Relaxed structures from a DFT study of the Al vacancy on Al-terminated D022 Al3Hf(112)

They can include metastable forms and reference structures, such as a clean host or a free molecule. Learned potentials proposed many of the starting structures, and made any amorphous part.

A slab (Al59Hf20), relaxed in r2SCAN with the first 32 atoms held:
79
Lattice="10.4496 5.5465 0 0 11.093 0 0 0 24" pbc="T T F"
Al 1.949 1.387 6.5
Al 4.562 2.773 6.5
Al 1.949 4.16 6.5
Al 7.174 4.16 6.5
Hf 4.562 5.546 6.5
Hf 9.786 5.546 6.5
Al 1.949 6.933 6.5
Al 7.174 6.933 6.5
Al 4.562 8.32 6.5
Al 9.786 8.32 6.5
Al 1.949 9.706 6.5
Al 7.174 9.706 6.5
Hf 4.562 11.093 6.5
Hf 9.786 11.093 6.5
Al 7.174 12.48 6.5
Al 9.786 13.866 6.5
Hf 0.809 2.773 8.85
Al 3.421 4.16 8.85
Al 0.809 5.546 8.85
Al 6.034 5.546 8.85
Al 3.421 6.933 8.85
Al 8.646 6.933 8.85
Hf 0.809 8.32 8.85
Hf 6.034 8.32 8.85
Al 3.421 9.706 8.85
Al 8.646 9.706 8.85
Al 0.809 11.093 8.85
Al 6.034 11.093 8.85
Al 3.421 12.48 8.85
Al 8.646 12.48 8.85
Hf 6.034 13.866 8.85
Al 8.646 15.253 8.85
Al 4.895 12.5 11.146
Al 2.285 2.777 11.162
Al 4.875 4.179 11.177
Hf 2.298 5.548 11.247
Al 4.879 6.921 11.19
Al 10.132 6.954 11.168
Al 2.309 8.317 11.179
Al 7.522 8.311 11.175
Al 4.895 9.679 11.154
Al 10.141 9.685 11.177
Al 10.131 12.496 11.16
Al 7.491 13.871 11.187
Al 10.121 15.232 11.151
Hf 7.53 5.541 11.268
Hf 2.305 11.096 11.319
Hf 7.53 11.099 11.313
Al 9.436 5.556 13.406
Al 6.374 6.952 13.425
Al 1.144 9.578 13.445
Al 4.278 11.08 13.426
Al 9.438 11.079 13.435
Al 1.173 1.531 13.506
Hf 3.714 2.732 13.512
Al 6.333 4.138 13.454
Al 1.236 4.158 13.548
Al 1.219 6.941 13.497
Hf 8.96 8.317 13.541
Al 6.421 9.535 13.457
Al 6.4 12.636 13.497
Hf 8.943 13.855 13.529
Hf 3.702 8.345 13.61
Al 3.74 5.529 13.726
Hf 7.609 5.543 15.501
Hf 2.378 11.068 15.503
Hf 7.574 11.081 15.48
Al 5.061 6.883 15.705
Al 4.998 4.184 15.772
Al 1.827 8.227 15.766
Al 5.026 9.737 15.752
Al 10.008 12.408 15.831
Al 10.102 15.321 15.763
Hf 2.139 2.91 15.926
Al 10.169 6.912 15.901
Al 9.995 9.692 15.931
Al 4.878 12.438 15.884
Al 7.364 13.843 15.931
Al 7.407 8.32 15.954

A slab (Al59Hf20), relaxed in r2SCAN with the first 32 atoms held:
79
Lattice="10.4496 5.5465 0 0 11.093 0 0 0 24" pbc="T T F"
Al 1.949 1.387 6.5
Al 4.562 2.773 6.5
Al 1.949 4.16 6.5
Al 7.174 4.16 6.5
Hf 4.562 5.546 6.5
Hf 9.786 5.546 6.5
Al 1.949 6.933 6.5
Al 7.174 6.933 6.5
Al 4.562 8.32 6.5
Al 9.786 8.32 6.5
Al 1.949 9.706 6.5
Al 7.174 9.706 6.5
Hf 4.562 11.093 6.5
Hf 9.786 11.093 6.5
Al 7.174 12.48 6.5
Al 9.786 13.866 6.5
Hf 0.809 2.773 8.85
Al 3.421 4.16 8.85
Al 0.809 5.546 8.85
Al 6.034 5.546 8.85
Al 3.421 6.933 8.85
Al 8.646 6.933 8.85
Hf 0.809 8.32 8.85
Hf 6.034 8.32 8.85
Al 3.421 9.706 8.85
Al 8.646 9.706 8.85
Al 0.809 11.093 8.85
Al 6.034 11.093 8.85
Al 3.421 12.48 8.85
Al 8.646 12.48 8.85
Hf 6.034 13.866 8.85
Al 8.646 15.253 8.85
Al 2.307 2.774 11.193
Al 4.895 4.14 11.164
Al 4.894 6.947 11.156
Al 10.13 6.952 11.154
Al 2.313 8.32 11.186
Al 7.514 8.319 11.176
Al 4.894 9.693 11.156
Al 10.13 9.688 11.155
Al 4.895 12.499 11.164
Al 10.129 12.499 11.153
Al 7.532 13.866 11.174
Al 10.129 15.234 11.153
Hf 7.535 5.546 11.284
Hf 2.303 5.551 11.265
Hf 2.303 11.089 11.265
Hf 7.536 11.092 11.284
Al 6.426 4.056 13.446
Al 4.212 5.536 13.396
Al 9.466 5.557 13.392
Al 4.213 11.103 13.396
Al 9.466 11.082 13.392
Al 6.426 12.583 13.446
Al 1.204 1.493 13.476
Al 1.203 4.053 13.478
Al 1.205 7.019 13.476
Al 6.407 7.029 13.455
Al 1.205 9.621 13.476
Al 6.407 9.609 13.455
Hf 3.7 2.773 13.636
Hf 3.723 8.32 13.607
Hf 8.923 8.32 13.551
Hf 8.961 13.866 13.564
Hf 2.425 5.484 15.511
Hf 7.644 5.545 15.464
Hf 7.644 11.094 15.464
Hf 2.425 11.156 15.511
Al 10.21 6.928 15.739
Al 10.206 9.712 15.74
Al 5.044 4.21 15.751
Al 4.983 6.866 15.775
Al 4.983 9.773 15.775
Al 5.043 12.43 15.751
Al 10.196 12.388 15.766
Al 10.195 15.345 15.767
Al 2.068 8.32 15.937
Al 7.309 8.32 15.906
Al 7.386 13.867 15.928

A slab (Al59Hf20), relaxed in r2SCAN with the first 32 atoms held:
79
Lattice="10.4496 5.5465 0 0 11.093 0 0 0 24" pbc="T T F"
Al 1.949 1.387 6.5
Al 4.562 2.773 6.5
Al 1.949 4.16 6.5
Al 7.174 4.16 6.5
Hf 4.562 5.546 6.5
Hf 9.786 5.546 6.5
Al 1.949 6.933 6.5
Al 7.174 6.933 6.5
Al 4.562 8.32 6.5
Al 9.786 8.32 6.5
Al 1.949 9.706 6.5
Al 7.174 9.706 6.5
Hf 4.562 11.093 6.5
Hf 9.786 11.093 6.5
Al 7.174 12.48 6.5
Al 9.786 13.866 6.5
Hf 0.809 2.773 8.85
Al 3.421 4.16 8.85
Al 0.809 5.546 8.85
Al 6.034 5.546 8.85
Al 3.421 6.933 8.85
Al 8.646 6.933 8.85
Hf 0.809 8.32 8.85
Hf 6.034 8.32 8.85
Al 3.421 9.706 8.85
Al 8.646 9.706 8.85
Al 0.809 11.093 8.85
Al 6.034 11.093 8.85
Al 3.421 12.48 8.85
Al 8.646 12.48 8.85
Hf 6.034 13.866 8.85
Al 8.646 15.253 8.85
Al 4.898 4.143 11.147
Al 4.897 6.95 11.148
Al 2.271 2.766 11.197
Al 10.128 6.948 11.175
Al 2.301 8.323 11.181
Al 7.54 8.315 11.192
Al 4.896 9.696 11.153
Al 10.119 9.68 11.156
Al 4.897 12.497 11.151
Al 10.123 12.502 11.154
Al 7.529 13.866 11.178
Al 10.125 15.242 11.168
Hf 2.3 5.54 11.285
Hf 7.534 5.543 11.272
Hf 2.308 11.099 11.276
Hf 7.535 11.091 11.275
Al 6.412 4.077 13.45
Al 4.208 5.552 13.386
Al 9.464 5.559 13.426
Al 6.401 7.016 13.439
Al 6.398 9.624 13.441
Al 4.191 11.107 13.408
Al 9.467 11.095 13.382
Al 6.404 12.572 13.439
Al 1.167 1.484 13.517
Al 1.193 4.044 13.483
Al 1.2 7.046 13.451
Al 1.194 9.622 13.481
Hf 3.727 2.785 13.56
Hf 3.719 8.331 13.573
Hf 8.927 8.315 13.634
Hf 8.935 13.867 13.585
Hf 2.411 5.554 15.485
Hf 7.671 5.579 15.483
Hf 2.386 11.103 15.515
Hf 7.663 11.102 15.463
Al 4.962 12.426 15.747
Al 4.955 4.233 15.761
Al 4.913 6.861 15.788
Al 7.125 8.35 15.837
Al 4.905 9.802 15.805
Al 10.227 9.833 15.777
Al 10.227 12.453 15.753
Al 10.188 15.347 15.795
Al 2.078 2.78 15.917
Al 2.109 8.331 15.945
Al 7.262 13.888 15.891
